Relaxed surfaces of RuSi (P213)

Miller indices refer to the conventional cell with roughly a = 4.7 Å. A slab's termination, or an adsorbate's site, needn't be the most stable one. Unless it was free, the lattice is the bulk crystal's, which may come from another functional.

A (221) slab (28 Ru and 28 Si atoms), relaxed in r2SCAN with the first 21 atoms held:
56
Lattice="6.6534 0 0 3.3267 9.9801 0 0 0 25.0708" pbc="T T F"
Si 1.663 3.91 10.529
Ru 4.99 0.306 10.725
Si 4.407 2.938 10.804
Si 6.653 6.293 10.845
Ru 5.851 8.852 11.131
Si 0.583 0.166 11.588
Ru 6.653 2.505 11.563
Ru 2.466 6.08 11.915
Si 8.317 8.346 12.097
Ru 4.99 4.742 12.293
Si 3.327 0.749 12.413
Si 4.407 7.373 12.372
Ru 2.524 3.307 12.699
Ru 6.653 6.94 13.132
Si 7.237 4.601 13.156
Ru 5.793 0.535 13.483
Si 4.99 2.801 13.665
Si 1.08 1.829 13.94
Ru 4.99 9.177 13.861
Si 3.327 5.184 13.981
Ru 9.177 7.743 14.267
Ru 5.796 2.782 7.383
Si 5.033 5.068 7.549
Ru 1.634 1.484 7.719
Si 7.777 3.964 7.761
Si 3.302 7.473 7.848
Ru 9.192 9.891 8.097
Si 3.931 1.313 8.285
Ru 3.352 3.667 8.577
Ru 5.632 7.124 8.798
Si 4.951 9.421 8.839
Ru 8.314 5.953 9.128
Si 7.669 8.412 9.181
Si 6.645 1.814 9.309
Ru 5.909 4.407 9.644
Si 3.89 5.688 9.974
Ru 3.318 8.081 10.136
Ru 2.492 1.627 10.358
Ru 3.326 1.403 14.702
Si 7.257 9.063 14.698
Ru 5.792 4.949 14.977
Si 5.005 7.215 15.165
Ru 1.638 3.578 15.517
Si 3.306 9.626 15.53
Si 7.8 6.112 15.588
Ru 5.792 2.262 15.928
Si 3.903 3.559 16.237
Ru 3.386 5.854 16.245
Ru 5.814 9.351 16.618
Si 1.547 1.566 16.743
Ru 8.238 8.122 16.804
Si 4.477 0.564 16.995
Si 6.535 4.257 17.122
Ru 6.008 6.641 17.174
Si 3.949 7.842 17.649
Ru 6.64 0.125 17.745

A (312) slab (36 Ru and 36 Si atoms), relaxed in r2SCAN with the first 31 atoms held:
72
Lattice="8.1487 0 0 -2.7162 10.1632 0 0 0 25.5814" pbc="T T F"
Si 3.157 7.349 10.574
Si 5.873 1.216 10.827
Si 1.393 2.904 10.794
Ru 3.77 2.904 10.794
Ru 5.081 5.47 10.773
Si 0.441 0.146 10.982
Ru -0.351 8.861 11.098
Si 3.157 0.815 11.831
Ru 5.081 8.173 11.77
Ru 2.365 9.1 12.03
Si 3.157 4.846 12.085
Si -1.323 6.534 12.052
Ru 1.054 6.534 12.052
Si 5.873 3.776 12.239
Ru -0.351 2.328 12.355
Ru 5.081 1.64 13.028
Si 0.441 4.445 13.089
Ru 1.054 0 13.309
Si 6.826 0 13.309
Ru 2.365 2.566 13.287
Si 0.441 8.476 13.342
Si 3.157 7.406 13.497
Ru 5.081 5.958 13.613
Ru 2.365 5.269 14.285
Si 5.873 8.075 14.346
Ru -0.351 6.196 14.545
Si 0.441 1.942 14.599
Si 4.11 3.63 14.567
Ru 6.486 3.63 14.567
Si 3.157 0.872 14.754
Ru 2.365 9.587 14.87
Si 3.172 9.712 7.389
Ru 5.068 8.196 7.536
Si 0.495 0.082 8.123
Si 4.123 5.993 8.258
Ru 2.319 7.613 8.256
Ru -0.364 8.392 8.343
Si 0.303 4.134 8.402
Ru 6.505 5.761 8.386
Si 3.148 3.031 8.527
Ru 5.064 1.528 8.611
Ru 2.309 0.937 9.344
Si 5.847 3.661 9.258
Ru -0.385 1.931 9.505
Si 1.404 9.54 9.488
Si 0.48 6.625 9.617
Si 5.934 7.712 9.622
Ru 3.836 9.484 9.644
Ru 2.37 5.103 9.762
Ru -0.376 4.564 10.622
Ru -0.362 8.897 15.536
Si 5.876 1.492 15.792
Si 1.414 7.28 15.798
Ru 3.801 7.252 15.778
Si 5.85 5.542 15.876
Ru 5.062 9.809 15.923
Ru 2.332 3.008 16.032
Si 0.452 4.507 15.973
Ru -0.336 2.431 16.791
Si 3.207 5.101 16.882
Si 1.411 0.819 16.963
Ru 5.059 3.335 17.003
Ru 3.738 0.72 17.116
Si 5.874 8.028 17.209
Si 3.058 9.164 17.166
Ru -0.36 6.628 17.376
Si 0.66 8.737 17.923
Ru 5.031 6.028 17.983
Ru 2.269 7.044 18.013
Si 6.916 4.421 18.131
Ru 1.234 4.384 18.164
Si 3.112 2.813 18.293
